Relaxed structures: Pnnm OsP2(101) on I-42d CuGaSe2(101)

2 cells of OsP2(101) on 2 of CuGaSe2(101), with [10-1] along [010]; the film is strained by +5.0% and −4.7% in the plane and +0.4% along its normal. The learned potential PET-MAD placed the film on the substrate, for up to three pairs of terminations. DFT then relaxed up to 6 Å on each side of the interface, with the rest of the substrate held and the rest of the film rigid, and the same atoms of each slab alone.

The interface (20 Cu, 20 Ga, 36 Os, 72 P and 40 Se atoms), relaxed in r2SCAN+rVV10:
188
Lattice="5.5943 0 0 0 12.3769 0 0 0 60.48" pbc="T T F"
Se 4.212 5.305 6.964
Se 1.415 11.493 6.964
Se 1.314 2.914 7.975
Se 4.111 9.103 7.975
Ga 2.404 0.838 8.153
Ga 5.201 7.027 8.153
Ga 2.785 4.657 8.749
Ga 5.582 10.845 8.749
Se 4.281 0.423 9.528
Se 1.484 6.612 9.528
Cu 0.112 2.336 9.969
Cu 2.91 8.524 9.969
Se 4.198 4.105 10.666
Se 1.401 10.294 10.666
Cu 5.562 5.978 11.282
Cu 2.765 12.167 11.282
Se 1.393 1.666 11.9
Se 4.191 7.855 11.9
Ga 2.797 3.527 12.541
Ga 0 9.715 12.541
Se 1.377 5.39 13.165
Se 4.174 11.579 13.165
Ga 0 1.065 13.788
Ga 2.797 7.253 13.788
Se 4.196 2.938 14.432
Se 1.399 9.126 14.432
Cu 0 4.791 15.036
Cu 2.797 10.98 15.036
Se 1.42 0.466 15.66
Se 4.217 6.654 15.66
Cu 2.797 2.329 16.284
Cu 0 8.518 16.284
Se 1.399 4.183 16.888
Se 4.196 10.371 16.888
Ga 2.797 6.055 17.531
Ga 0 12.244 17.531
Se 4.174 1.73 18.155
Se 1.377 7.919 18.155
Ga 0 3.593 18.779
Ga 2.797 9.782 18.779
Se 4.196 5.466 19.422
Se 1.399 11.655 19.422
Cu 2.797 1.131 20.026
Cu 0 7.32 20.026
Se 1.42 2.994 20.65
Se 4.217 9.183 20.65
Cu 2.797 4.858 21.274
Cu 0 11.046 21.274
Se 4.196 0.523 21.878
Se 1.399 6.711 21.878
Ga 0 2.396 22.521
Ga 2.797 8.584 22.521
Se 4.174 4.259 23.145
Se 1.377 10.447 23.145
Ga 0 6.122 23.769
Ga 2.797 12.31 23.769
Se 1.399 1.806 24.412
Se 4.196 7.995 24.412
Cu 2.797 3.66 25.016
Cu 0 9.848 25.016
Se 1.42 5.523 25.64
Se 4.217 11.711 25.64
Cu 0.019 1.183 26.298
Cu 2.778 7.397 26.26
Se 4.189 3.031 26.844
Se 1.394 9.251 26.868
Ga 0.048 4.865 27.514
Ga 2.811 11.117 27.515
Se 4.232 6.758 28.065
Se 1.32 0.518 28.216
Ga 2.768 2.377 28.732
Ga 5.569 8.653 28.763
Se 1.509 4.358 29.391
Se 4.214 10.588 29.433
Cu 3.282 5.976 30.099
Se 1.709 7.903 30.356
Se 4.321 1.94 30.457
Cu 0.355 12.263 30.474
Cu 5.055 4.238 30.605
Cu 2.3 10.25 30.941
P 4.006 5.58 32.207
P 1.27 0.906 32.399
P 1.176 7.126 32.489
P 4.064 11.802 32.627
Os 0.58 11.128 32.846
Os 3.382 1.64 32.851
Os 0.536 4.893 32.909
Os 3.334 7.909 32.909
P 2.677 4.021 33.117
P 5.462 8.787 33.114
P 5.512 2.574 33.195
P 2.698 10.147 33.207
P 5.528 5.658 34.936
P 2.733 7.124 34.938
P 2.726 0.952 34.971
P 5.546 11.861 34.967
Os 4.904 7.966 35.347
Os 4.903 1.761 35.36
Os 2.11 4.829 35.37
Os 2.096 11.043 35.379
P 1.454 2.57 35.801
P 4.247 4.044 35.773
P 1.449 8.744 35.792
P 4.257 10.239 35.8
P 4.193 0.955 37.488
P 1.4 5.648 37.491
P 4.193 7.144 37.488
P 1.4 11.836 37.491
Os 0.743 1.754 37.914
Os 3.542 4.846 37.914
Os 0.743 7.942 37.914
Os 3.542 11.035 37.914
P 2.891 2.544 38.34
P 0.095 4.058 38.337
P 2.891 8.733 38.34
P 0.095 10.247 38.337
P 5.587 0.955 40.04
P 2.794 5.648 40.042
P 5.587 7.144 40.04
P 2.794 11.836 40.042
Os 2.137 1.754 40.465
Os 4.936 4.846 40.465
Os 2.137 7.942 40.465
Os 4.936 11.035 40.465
P 4.285 2.544 40.891
P 1.489 4.058 40.888
P 4.285 8.733 40.891
P 1.489 10.247 40.888
P 1.387 0.955 42.591
P 4.188 5.648 42.593
P 1.387 7.144 42.591
P 4.188 11.836 42.593
Os 3.531 1.754 43.017
Os 0.736 4.846 43.016
Os 3.531 7.942 43.017
Os 0.736 11.035 43.016
P 0.085 2.544 43.442
P 2.883 4.058 43.439
P 0.085 8.733 43.442
P 2.883 10.247 43.439
P 2.781 0.955 45.142
P 5.582 5.648 45.144
P 2.781 7.144 45.142
P 5.582 11.836 45.144
Os 4.925 1.754 45.568
Os 2.13 4.846 45.567
Os 4.925 7.942 45.568
Os 2.13 11.035 45.567
P 1.479 2.544 45.993
P 4.277 4.058 45.99
P 1.479 8.733 45.993
P 4.277 10.247 45.99
P 4.175 0.955 47.693
P 1.382 5.648 47.695
P 4.175 7.144 47.693
P 1.382 11.836 47.695
Os 0.725 1.754 48.119
Os 3.524 4.846 48.118
Os 0.725 7.942 48.119
Os 3.524 11.035 48.118
P 2.873 2.544 48.544
P 0.077 4.058 48.541
P 2.873 8.733 48.544
P 0.077 10.247 48.541
P 0.041 0.942 50.231
P 2.841 5.662 50.233
P 0.041 7.13 50.231
P 2.841 11.85 50.233
Os 2.179 1.743 50.65
Os 4.976 4.859 50.646
Os 2.179 7.932 50.65
Os 4.976 11.047 50.646
P 4.348 2.563 51.053
P 1.55 4.04 51.05
P 4.348 8.751 51.053
P 1.55 10.229 51.05
P 1.618 0.935 52.96
P 4.417 5.671 52.961
P 1.618 7.124 52.96
P 4.417 11.859 52.961
Os 3.764 1.859 53.095
Os 0.969 4.747 53.093
Os 3.764 8.047 53.095
Os 0.969 10.936 53.093
P 0.259 2.59 53.523
P 3.054 4.015 53.526
P 0.259 8.779 53.523
P 3.054 10.204 53.526

The strained slab of Pnnm OsP2(101) alone (36 Os and 72 P atoms), relaxed in r2SCAN+rVV10:
108
Lattice="5.5943 0 0 0 12.3769 0 0 0 34.56" pbc="T T F"
P 1.239 0.842 6.728
P 4.036 5.615 6.729
P 1.239 7.03 6.729
P 4.035 11.804 6.729
Os 3.327 1.586 7.16
Os 0.53 4.872 7.16
Os 3.327 7.775 7.16
Os 0.53 11.06 7.16
P 5.479 2.491 7.336
P 2.681 3.966 7.336
P 5.479 8.68 7.336
P 2.68 10.155 7.337
P 2.801 0.851 9.218
P 0.004 5.607 9.219
P 2.801 7.04 9.218
P 0.003 11.795 9.219
Os 4.969 1.694 9.648
Os 2.172 4.764 9.648
Os 4.969 7.883 9.648
Os 2.172 10.952 9.648
P 1.519 2.484 10.048
P 4.316 3.974 10.048
P 1.52 8.672 10.048
P 4.316 10.162 10.048
P 4.271 0.884 11.754
P 1.478 5.576 11.757
P 4.271 7.072 11.754
P 1.478 11.765 11.757
Os 0.821 1.682 12.18
Os 3.62 4.775 12.18
Os 0.821 7.871 12.18
Os 3.62 10.963 12.18
P 2.969 2.473 12.605
P 0.173 3.987 12.603
P 2.969 8.661 12.605
P 0.173 10.175 12.603
P 0.07 0.884 14.305
P 2.872 5.576 14.308
P 0.07 7.072 14.305
P 2.872 11.765 14.308
Os 2.215 1.682 14.731
Os 5.014 4.775 14.731
Os 2.215 7.871 14.731
Os 5.014 10.963 14.731
P 4.363 2.473 15.156
P 1.567 3.987 15.154
P 4.363 8.661 15.156
P 1.567 10.175 15.154
P 1.464 0.884 16.857
P 4.266 5.576 16.859
P 1.464 7.072 16.857
P 4.266 11.765 16.859
Os 3.609 1.682 17.282
Os 0.814 4.775 17.282
Os 3.609 7.871 17.282
Os 0.814 10.963 17.282
P 0.163 2.473 17.708
P 2.961 3.987 17.705
P 0.163 8.661 17.708
P 2.961 10.175 17.705
P 2.859 0.884 19.408
P 0.066 5.576 19.41
P 2.859 7.072 19.408
P 0.066 11.765 19.41
Os 5.003 1.682 19.834
Os 2.208 4.775 19.833
Os 5.003 7.871 19.834
Os 2.208 10.963 19.833
P 1.557 2.473 20.259
P 4.355 3.987 20.256
P 1.557 8.661 20.259
P 4.355 10.175 20.256
P 4.253 0.884 21.959
P 1.46 5.576 21.961
P 4.253 7.072 21.959
P 1.46 11.765 21.961
Os 0.803 1.682 22.385
Os 3.602 4.775 22.384
Os 0.803 7.871 22.385
Os 3.602 10.963 22.384
P 2.951 2.473 22.81
P 0.155 3.987 22.807
P 2.951 8.661 22.81
P 0.155 10.175 22.807
P 0.119 0.87 24.497
P 2.919 5.59 24.499
P 0.119 7.059 24.497
P 2.919 11.779 24.499
Os 2.257 1.672 24.916
Os 5.054 4.787 24.912
Os 2.257 7.86 24.916
Os 5.054 10.976 24.912
P 4.426 2.491 25.319
P 1.628 3.969 25.316
P 4.426 8.68 25.319
P 1.628 10.157 25.316
P 1.696 0.864 27.226
P 4.495 5.599 27.227
P 1.696 7.052 27.226
P 4.495 11.788 27.227
Os 3.842 1.787 27.361
Os 1.047 4.676 27.359
Os 3.842 7.976 27.361
Os 1.047 10.864 27.359
P 0.337 2.519 27.789
P 3.132 3.944 27.792
P 0.337 8.707 27.789
P 3.132 10.132 27.792

The interface (20 Cu, 20 Ga, 36 Os, 72 P and 40 Se atoms), relaxed in r2SCAN+rVV10:
188
Lattice="5.5943 0 0 0 12.3769 0 0 0 60.48" pbc="T T F"
Se 3.815 1.667 6.931
Se 1.018 7.855 6.931
Cu 5.514 0.382 7.622
Cu 2.717 6.571 7.622
Cu 5.272 2.949 8.217
Cu 2.475 9.137 8.217
Se 4.3 5.226 8.514
Se 1.503 11.415 8.514
Ga 2.882 1.01 9.023
Ga 0.085 7.199 9.023
Se 1.42 2.841 9.768
Se 4.217 9.029 9.768
Ga 2.802 4.752 10.364
Ga 0.004 10.941 10.364
Se 4.192 0.419 11.003
Se 1.395 6.607 11.003
Cu 5.589 2.265 11.606
Cu 2.792 8.454 11.606
Se 4.217 4.126 12.23
Se 1.42 10.314 12.23
Cu 0 5.989 12.854
Cu 2.797 12.177 12.854
Se 1.399 1.654 13.458
Se 4.196 7.842 13.458
Ga 2.797 3.527 14.101
Ga 0 9.715 14.101
Se 1.377 5.39 14.725
Se 4.174 11.579 14.725
Ga 0 1.065 15.349
Ga 2.797 7.253 15.349
Se 4.196 2.938 15.992
Se 1.399 9.126 15.992
Cu 0 4.791 16.596
Cu 2.797 10.98 16.596
Se 1.42 0.466 17.22
Se 4.217 6.654 17.22
Cu 2.797 2.329 17.844
Cu 0 8.518 17.844
Se 1.399 4.183 18.448
Se 4.196 10.371 18.448
Ga 2.797 6.055 19.092
Ga 0 12.244 19.092
Se 4.174 1.73 19.715
Se 1.377 7.919 19.715
Ga 0 3.593 20.339
Ga 2.797 9.782 20.339
Se 4.196 5.466 20.982
Se 1.399 11.655 20.982
Cu 2.797 1.131 21.587
Cu 0 7.32 21.587
Se 1.42 2.994 22.21
Se 4.217 9.183 22.21
Cu 2.797 4.858 22.834
Cu 0 11.046 22.834
Se 4.196 0.523 23.439
Se 1.399 6.711 23.439
Ga 0 2.396 24.082
Ga 2.797 8.584 24.082
Se 4.174 4.259 24.706
Se 1.377 10.447 24.706
Ga 0 6.122 25.329
Ga 2.797 12.31 25.329
Se 1.36 1.764 26.03
Se 4.195 7.976 25.974
Cu 5.481 9.906 26.499
Cu 2.791 3.611 26.567
Se 1.4 5.501 27.158
Se 4.228 11.787 27.216
Cu 2.809 7.337 27.817
Cu 0.117 1.151 28.079
Se 1.455 9.26 28.171
Se 4.163 2.997 28.449
Ga 5.446 4.955 28.968
Ga 2.753 11.103 29.021
Se 4.236 6.875 29.765
Se 1.474 0.564 29.995
Ga 0.411 8.591 30.194
Ga 2.92 2.756 30.549
Se 1.596 4.907 30.536
Se 4.323 10.316 30.661
P 1.555 8.201 32.24
P 4.414 6.743 32.376
P 4.388 0.53 32.614
P 1.558 2.002 32.811
Os 3.701 2.686 32.943
Os 0.928 5.88 32.871
Os 3.719 9.005 32.891
Os 0.923 12.207 32.951
P 0.179 3.669 33.123
P 3.079 5.089 33.196
P 0.289 9.775 33.221
P 3.028 11.248 33.254
P 0.27 6.705 34.94
P 3.062 8.173 34.929
P 0.267 0.489 35.048
P 3.082 1.979 35.073
Os 5.255 2.781 35.416
Os 2.447 5.889 35.375
Os 5.232 8.994 35.398
Os 2.442 12.068 35.429
P 1.79 3.617 35.841
P 4.596 5.094 35.823
P 1.795 9.765 35.821
P 4.579 11.243 35.852
P 1.739 0.499 37.535
P 4.531 1.995 37.533
P 1.739 6.688 37.535
P 4.531 8.184 37.533
Os 1.081 2.794 37.959
Os 3.88 5.886 37.958
Os 1.081 8.982 37.959
Os 3.88 12.075 37.958
P 3.23 3.584 38.384
P 0.433 5.098 38.381
P 3.23 9.773 38.384
P 0.433 11.287 38.381
P 3.133 0.499 40.087
P 0.331 1.995 40.084
P 3.133 6.688 40.087
P 0.331 8.184 40.084
Os 2.475 2.794 40.51
Os 5.275 5.886 40.509
Os 2.475 8.982 40.51
Os 5.275 12.075 40.509
P 4.624 3.584 40.935
P 1.827 5.098 40.932
P 4.624 9.773 40.935
P 1.827 11.287 40.932
P 4.527 0.499 42.638
P 1.725 1.995 42.635
P 4.527 6.688 42.638
P 1.725 8.184 42.635
Os 3.869 2.794 43.061
Os 1.074 5.886 43.06
Os 3.869 8.982 43.061
Os 1.074 12.075 43.06
P 0.424 3.584 43.486
P 3.221 5.098 43.483
P 0.424 9.773 43.486
P 3.221 11.287 43.483
P 0.327 0.499 45.189
P 3.119 1.995 45.186
P 0.327 6.688 45.189
P 3.119 8.184 45.186
Os 5.263 2.794 45.612
Os 2.468 5.886 45.611
Os 5.263 8.982 45.612
Os 2.468 12.075 45.611
P 1.818 3.584 46.037
P 4.615 5.098 46.034
P 1.818 9.773 46.037
P 4.615 11.287 46.034
P 1.721 0.499 47.74
P 4.513 1.995 47.737
P 1.721 6.688 47.74
P 4.513 8.184 47.737
Os 1.063 2.794 48.163
Os 3.862 5.886 48.162
Os 1.063 8.982 48.163
Os 3.862 12.075 48.162
P 3.212 3.584 48.588
P 0.415 5.098 48.585
P 3.212 9.773 48.588
P 0.415 11.287 48.585
P 3.179 0.513 50.277
P 0.38 1.981 50.275
P 3.179 6.702 50.277
P 0.38 8.17 50.275
Os 2.517 2.783 50.694
Os 5.315 5.899 50.691
Os 2.517 8.972 50.694
Os 5.315 12.087 50.691
P 4.687 3.603 51.097
P 1.888 5.08 51.094
P 4.687 9.791 51.097
P 1.888 11.269 51.094
P 4.755 0.522 53.006
P 1.956 1.975 53.005
P 4.755 6.711 53.006
P 1.956 8.163 53.005
Os 4.102 2.898 53.14
Os 1.307 5.787 53.137
Os 4.102 9.087 53.14
Os 1.307 11.976 53.137
P 0.598 3.63 53.568
P 3.393 5.055 53.57
P 0.598 9.818 53.568
P 3.393 11.244 53.57
